Relaxed crystal structures

Cr2SnTe5 (P63/mmc), relaxed in r2SCAN+rVV10:
{"group": "P6_3/mmc", "cell": {"a": 4.006, "c": 31.368}, "sites": [["Cr", "4f", "1/3", "2/3", 0.5538], ["Sn", "2c", "1/3", "2/3", 0.25], ["Te", "2a", 0, 0, 0], ["Te", "4e", 0, 0, 0.189], ["Te", "4f", "1/3", "2/3", 0.0996]]}

Cr2SnTe5 (P3m1), relaxed in r2SCAN+rVV10:
{"group": "P3m1", "cell": {"a": 4.04, "c": 15.811}, "sites": [["Te", "1b", "1/3", "2/3", 0], ["Cr", "1c", "2/3", "1/3", 0.1027], ["Cr", "1c", "2/3", "1/3", 0.8977], ["Te", "1a", 0, 0, 0.1905], ["Te", "1a", 0, 0, 0.8094], ["Te", "1b", "1/3", "2/3", 0.3837], ["Sn", "1a", 0, 0, 0.4961], ["Te", "1c", "2/3", "1/3", 0.608]]}

Cr2SnTe5 (P21/m), relaxed in r2SCAN+rVV10:
{"group": "P2_1/m", "cell": {"a": 7.079, "b": 3.981, "c": 16.24, "beta": 98.69}, "sites": [["Cr", "2e", 0.9445, 0.25, 0.091], ["Cr", "2e", 0.839, 0.75, 0.2813], ["Te", "2e", 0.0416, 0.25, 0.375], ["Te", "2e", 0.1236, 0.75, 0.1867], ["Te", "2e", 0.7599, 0.75, -0.0037], ["Te", "2e", 0.6595, 0.25, 0.1852], ["Te", "2e", 0.5333, 0.75, 0.3717], ["Sn", "2e", 0.7404, 0.25, 0.4791]]}

Cr2SnTe5 (P21/m), relaxed in r2SCAN+rVV10:
{"group": "P2_1/m", "cell": {"a": 9.838, "b": 4.042, "c": 11.756, "beta": 97.45}, "sites": [["Cr", "2e", 0.115, 0.25, 0.8935], ["Cr", "2e", 0.4001, 0.25, 0.6166], ["Te", "2e", 0.3058, 0.75, 0.9393], ["Te", "2e", 0.4797, 0.75, 0.7693], ["Te", "2e", 0.1313, 0.25, 0.6582], ["Te", "2e", 0.9203, 0.75, 0.8759], ["Te", "2e", 0.3465, 0.75, 0.453], ["Sn", "2e", 0.0934, 0.25, 0.3799]]}

Cr2SnTe5 (P21/m), relaxed in r2SCAN+rVV10:
{"group": "P2_1/m", "cell": {"a": 9.017, "b": 8.106, "c": 12.29, "beta": 105.21}, "sites": [["Cr", "2e", 0.7649, 0.25, 0.1721], ["Cr", "2e", 0.761, 0.75, 0.1737], ["Cr", "4f", 0.2761, 0.001, 0.1785], ["Te", "2e", 0.0534, 0.25, 0.1227], ["Te", "2e", 0.0527, 0.75, 0.1242], ["Te", "4f", 0.6794, -0.0005, 0.0271], ["Te", "2e", 0.49, 0.25, 0.2426], ["Te", "2e", 0.4871, 0.75, 0.2358], ["Te", "4f", 0.8312, 0.0013, 0.3252], ["Te", "4f", 0.2533, 0.0079, 0.3944], ["Sn", "2e", 0.5047, 0.25, 0.516], ["Sn", "2e", 0.0518, 0.75, 0.4663]]}

Cr2SnTe5 (P3), relaxed in r2SCAN+rVV10:
{"group": "P3", "cell": {"a": 6.99, "c": 47.034}, "sites": [["Te", "3d", 0.3332, 0.008, 0], ["Cr", "1a", 0, 0, 0.0313], ["Cr", "1b", "1/3", "2/3", 0.0278], ["Cr", "1c", "2/3", "1/3", 0.0312], ["Te", "3d", 0.6627, -0.0035, 0.0619], ["Cr", "1b", "1/3", "2/3", 0.0937], ["Te", "3d", 0.3283, -0.0075, 0.1269], ["Cr", "1a", 0, 0, 0.1583], ["Cr", "1b", "1/3", "2/3", 0.1607], ["Cr", "1c", "2/3", "1/3", 0.1558], ["Te", "3d", 0.6715, 0.0075, 0.1896], ["Cr", "1c", "2/3", "1/3", 0.2226], ["Te", "3d", 0.337, 0.0032, 0.2548], ["Cr", "1a", 0, 0, 0.2855], ["Cr", "1b", "1/3", "2/3", 0.2856], ["Cr", "1c", "2/3", "1/3", 0.2886], ["Te", "3d", 0.6668, -0.0065, 0.3164], ["Te", "3d", 0.3343, 0.0003, 0.3801], ["Sn", "1a", 0, 0, 0.4177], ["Sn", "1b", "1/3", "2/3", 0.418], ["Sn", "1c", "2/3", "1/3", 0.4182], ["Te", "3d", 0.6672, -0.0006, 0.4558], ["Te", "3d", 0.3398, 0.0001, 0.5202], ["Cr", "1a", 0, 0, 0.548], ["Cr", "1b", "1/3", "2/3", 0.5511], ["Cr", "1c", "2/3", "1/3", 0.5511], ["Te", "3d", 0.6696, -0.0001, 0.5819], ["Cr", "1a", 0, 0, 0.6141], ["Te", "3d", 0.3305, 0, 0.6459], ["Cr", "1a", 0, 0, 0.6799], ["Cr", "1b", "1/3", "2/3", 0.6767], ["Cr", "1c", "2/3", "1/3", 0.6767], ["Te", "3d", 0.6596, 0, 0.7077], ["Te", "3d", 0.3328, 0.0001, 0.7726], ["Sn", "1a", 0, 0, 0.8094], ["Sn", "1b", "1/3", "2/3", 0.8092], ["Sn", "1c", "2/3", "1/3", 0.8092], ["Te", "3d", 0.666, -0.0002, 0.8536], ["Sn", "3d", 0.3331, 0.0001, 0.8961], ["Te", "1a", 0, 0, 0.9331], ["Te", "1b", "1/3", "2/3", 0.9329], ["Te", "1c", "2/3", "1/3", 0.9331]]}

Cr2SnTe5 (Cmcm), relaxed in r2SCAN+rVV10:
{"group": "Cmcm", "cell": {"a": 3.878, "b": 13.213, "c": 16.691}, "sites": [["Cr", "8f", 0, 0.2005, 0.0991], ["Sn", "4c", 0, 0.9587, 0.25], ["Te", "4c", 0, 0.2764, 0.25], ["Te", "8f", 0, 0.1641, 0.5602], ["Te", "8f", 0, 0.4399, 0.621]]}

Cr2SnTe5 (C2/m), relaxed in r2SCAN+rVV10:
{"group": "C2/m", "cell": {"a": 35.572, "b": 4.046, "c": 9.153, "beta": 138.08}, "sites": [["Cr", "2a", 0, 0, 0], ["Cr", "2d", 0, 0.5, 0.5], ["Cr", "4i", 0.6052, 0, 0.0261], ["Sn", "4i", 0.2067, 0, 0.0349], ["Te", "4i", 0.5774, 0, 0.2344], ["Te", "4i", 0.1819, 0, 0.276], ["Te", "4i", 0.7961, 0, 0.2986], ["Te", "4i", 0.9792, 0, 0.2346], ["Te", "4i", 0.3885, 0, 0.2542]]}

Cr2SnTe5 (C2/m), relaxed in r2SCAN+rVV10:
{"group": "C2/m", "cell": {"a": 14.037, "b": 8.116, "c": 31.485, "beta": 98.8}, "sites": [["Cr", "4g", 0, 0.2618, 0], ["Cr", "4i", 0.2534, 0, 0.9975], ["Te", "8j", 0.8499, 0.2518, 0.0463], ["Te", "4i", 0.0999, 0, 0.0439], ["Te", "4i", 0.5984, 0, 0.0484], ["Cr", "4i", 0.2808, 0, 0.0934], ["Te", "8j", 0.2122, 0.2439, 0.1411], ["Te", "4i", 0.46, 0, 0.1433], ["Te", "4i", 0.964, 0, 0.1389], ["Cr", "8j", 0.061, 0.2372, 0.1879], ["Cr", "4i", 0.3094, 0, 0.1929], ["Cr", "4i", 0.8145, 0, 0.1833], ["Te", "8j", 0.9107, 0.2444, 0.2346], ["Te", "4i", 0.1589, 0, 0.2363], ["Te", "4i", 0.6622, 0, 0.2315], ["Cr", "4i", 0.8407, 0, 0.2836], ["Te", "8j", 0.2754, 0.2559, 0.3323], ["Te", "4i", 0.5264, 0, 0.3336], ["Te", "4i", 0.021, 0, 0.3324], ["Sn", "8j", 0.9615, 0.2503, 0.3908], ["Sn", "4i", 0.2153, 0, 0.4015], ["Sn", "4i", 0.7118, 0, 0.3917], ["Te", "8j", 0.146, 0.2574, 0.4504], ["Te", "4i", 0.4043, 0, 0.4497], ["Te", "4i", 0.898, 0, 0.448]]}

Cr2SnTe5 (P21/m), relaxed in r2SCAN+rVV10:
{"group": "P2_1/m", "cell": {"a": 13.476, "b": 4.001, "c": 24.425, "beta": 87.93}, "sites": [["Cr", "2e", 0.1262, 0.25, 0.0008], ["Cr", "2e", 0.3762, 0.75, 0.0005], ["Te", "2e", 0.2039, 0.75, 0.0611], ["Te", "2e", 0.4528, 0.25, 0.0612], ["Te", "2e", 0.7018, 0.75, 0.0599], ["Te", "2e", 0.9522, 0.25, 0.0597], ["Te", "2e", 0.0255, 0.75, 0.1752], ["Te", "2e", 0.2785, 0.25, 0.1834], ["Te", "2e", 0.5229, 0.75, 0.1854], ["Te", "2e", 0.7711, 0.25, 0.1792], ["Cr", "2e", 0.1, 0.25, 0.2364], ["Cr", "2e", 0.3521, 0.75, 0.247], ["Cr", "2e", 0.6028, 0.25, 0.2455], ["Cr", "2e", 0.8536, 0.75, 0.2372], ["Te", "2e", 0.1718, 0.75, 0.3012], ["Te", "2e", 0.4298, 0.25, 0.3091], ["Te", "2e", 0.6876, 0.75, 0.3028], ["Te", "2e", 0.9281, 0.25, 0.299], ["Sn", "2e", 0.0639, 0.25, 0.3964], ["Sn", "2e", 0.4108, 0.25, 0.4403], ["Sn", "2e", 0.76, 0.25, 0.4235], ["Te", "2e", 0.2523, 0.75, 0.4517], ["Te", "2e", 0.5779, 0.75, 0.4373], ["Te", "2e", 0.9228, 0.75, 0.4512]]}

Cr2SnTe5 (P3), relaxed in r2SCAN+rVV10:
{"group": "P3", "cell": {"a": 7.676, "c": 40.046}, "sites": [["Te", "1c", "2/3", "1/3", 0], ["Te", "3d", 0.1715, 0.3356, -0.0024], ["Cr", "1a", 0, 0, 0.0346], ["Cr", "3d", 0.4904, -0.0131, 0.0375], ["Te", "1b", "1/3", "2/3", 0.0784], ["Te", "3d", 0.3319, 0.1676, 0.0754], ["Cr", "1a", 0, 0, 0.1153], ["Te", "1c", "2/3", "1/3", 0.1519], ["Te", "3d", 0.1659, 0.332, 0.1553], ["Cr", "1a", 0, 0, 0.1959], ["Cr", "3d", 0.5076, 0.015, 0.1931], ["Te", "1b", "1/3", "2/3", 0.2295], ["Te", "3d", 0.3356, 0.1677, 0.2329], ["Te", "1c", "2/3", "1/3", 0.3123], ["Te", "3d", 0.1677, 0.3355, 0.309], ["Cr", "1a", 0, 0, 0.346], ["Cr", "3d", 0.4926, -0.0149, 0.3487], ["Te", "1b", "1/3", "2/3", 0.3899], ["Te", "3d", 0.3324, 0.1662, 0.3866], ["Cr", "1a", 0, 0, 0.4264], ["Te", "1c", "2/3", "1/3", 0.4635], ["Te", "3d", 0.1665, 0.3322, 0.4663], ["Cr", "1a", 0, 0, 0.5067], ["Cr", "3d", 0.5052, 0.0122, 0.5044], ["Te", "1b", "1/3", "2/3", 0.5424], ["Te", "3d", 0.3352, 0.1695, 0.5441], ["Te", "1c", "2/3", "1/3", 0.6089], ["Te", "3d", 0.3327, -0.0022, 0.6426], ["Sn", "3d", 0.6653, 0.0027, 0.6872], ["Te", "1a", 0, 0, 0.731], ["Te", "1b", "1/3", "2/3", 0.7305], ["Te", "1c", "2/3", "1/3", 0.73], ["Sn", "3d", 0.3285, -0.0035, 0.7802], ["Te", "3d", 0.6669, 0.0031, 0.8211], ["Sn", "1a", 0, 0, 0.8762], ["Sn", "1b", "1/3", "2/3", 0.8763], ["Sn", "1c", "2/3", "1/3", 0.8749], ["Te", "3d", 0.3435, 0.0098, 0.9141]]}

Cr2SnTe5 (P3), relaxed in r2SCAN+rVV10:
{"group": "P3", "cell": {"a": 7.705, "c": 39.398}, "sites": [["Te", "1c", "2/3", "1/3", 0], ["Te", "3d", 0.1733, 0.3359, -0.0031], ["Cr", "1a", 0, 0, 0.034], ["Cr", "3d", 0.489, -0.0126, 0.0372], ["Te", "1b", "1/3", "2/3", 0.0785], ["Te", "3d", 0.3311, 0.1683, 0.0754], ["Cr", "1a", 0, 0, 0.1161], ["Te", "1c", "2/3", "1/3", 0.153], ["Te", "3d", 0.1658, 0.3319, 0.1564], ["Cr", "1a", 0, 0, 0.1976], ["Cr", "3d", 0.5076, 0.0149, 0.1948], ["Te", "1b", "1/3", "2/3", 0.2316], ["Te", "3d", 0.3357, 0.1678, 0.235], ["Te", "1c", "2/3", "1/3", 0.3155], ["Te", "3d", 0.1678, 0.3356, 0.3121], ["Cr", "1a", 0, 0, 0.3495], ["Cr", "3d", 0.4926, -0.015, 0.3523], ["Te", "1b", "1/3", "2/3", 0.3941], ["Te", "3d", 0.3326, 0.1662, 0.3906], ["Cr", "1a", 0, 0, 0.4306], ["Te", "1c", "2/3", "1/3", 0.4684], ["Te", "3d", 0.166, 0.3307, 0.4714], ["Cr", "1a", 0, 0, 0.5127], ["Cr", "3d", 0.5039, 0.0107, 0.5095], ["Te", "1b", "1/3", "2/3", 0.5481], ["Te", "3d", 0.3389, 0.1723, 0.55], ["Sn", "1c", "2/3", "1/3", 0.6089], ["Te", "3d", 0.3325, -0.0041, 0.6469], ["Sn", "3d", 0.666, 0.0063, 0.69], ["Te", "1a", 0, 0, 0.7376], ["Te", "1b", "1/3", "2/3", 0.7374], ["Te", "1c", "2/3", "1/3", 0.7373], ["Sn", "3d", 0.3286, -0.0043, 0.784], ["Te", "3d", 0.6668, -0.002, 0.8277], ["Sn", "1a", 0, 0, 0.8797], ["Sn", "1b", "1/3", "2/3", 0.8798], ["Te", "1c", "2/3", "1/3", 0.8797], ["Te", "3d", 0.3518, 0.0189, 0.9213]]}

Cr2SnTe5 (P3), relaxed in r2SCAN+rVV10:
{"group": "P3", "cell": {"a": 7.667, "c": 26.774}, "sites": [["Te", "1c", "2/3", "1/3", 0.002], ["Te", "3d", 0.1667, 0.333, -0.0059], ["Cr", "1a", 0, 0, 0.0524], ["Cr", "3d", 0.4929, -0.0136, 0.0539], ["Te", "1b", "1/3", "2/3", 0.1148], ["Te", "3d", 0.3336, 0.167, 0.1102], ["Te", "1c", "2/3", "1/3", 0.2236], ["Te", "3d", 0.166, 0.3321, 0.2238], ["Cr", "1a", 0, 0, 0.2818], ["Cr", "3d", 0.5003, 0.0004, 0.2816], ["Te", "1b", "1/3", "2/3", 0.3388], ["Te", "3d", 0.3333, 0.1666, 0.339], ["Te", "1c", "2/3", "1/3", 0.4525], ["Te", "3d", 0.1678, 0.3347, 0.455], ["Cr", "1a", 0, 0, 0.5115], ["Cr", "3d", 0.5034, 0.0089, 0.5117], ["Te", "1b", "1/3", "2/3", 0.5653], ["Te", "3d", 0.3328, 0.1695, 0.5716], ["Sn", "1a", 0, 0, 0.6646], ["Sn", "1c", "2/3", "1/3", 0.6651], ["Sn", "1b", "1/3", "2/3", 0.6793], ["Te", "3d", 0.3321, 0.006, 0.7297], ["Sn", "3d", 0.6676, -0.0001, 0.8156], ["Te", "1a", 0, 0, 0.8722], ["Te", "1b", "1/3", "2/3", 0.8724], ["Te", "1c", "2/3", "1/3", 0.8736]]}

Cr2SnTe5 (P21/m), relaxed in HSE06+D3:
{"group": "P2_1/m", "cell": {"a": 9.599, "b": 3.962, "c": 11.511, "beta": 98.88}, "sites": [["Cr", "2e", 0.1157, 0.25, 0.8944], ["Cr", "2e", 0.405, 0.25, 0.6211], ["Te", "2e", 0.3126, 0.75, 0.9452], ["Te", "2e", 0.4894, 0.75, 0.7779], ["Te", "2e", 0.1357, 0.25, 0.6595], ["Te", "2e", 0.915, 0.75, 0.8725], ["Te", "2e", 0.3443, 0.75, 0.4535], ["Sn", "2e", 0.0927, 0.25, 0.3835]]}

Cr2SnTe5 (R-3m), relaxed in r2SCAN+rVV10:
{"group": "R-3m", "cell": {"a": 4.012, "c": 95.344}, "sites": [["Cr", "6c", 0, 0, 0.0303], ["Cr", "6c", 0, 0, 0.0908], ["Sn", "6c", 0, 0, 0.465], ["Te", "6c", 0, 0, 0.1497], ["Te", "6c", 0, 0, 0.2268], ["Te", "6c", 0, 0, 0.2879], ["Te", "6c", 0, 0, 0.3484], ["Te", "6c", 0, 0, 0.409]]}
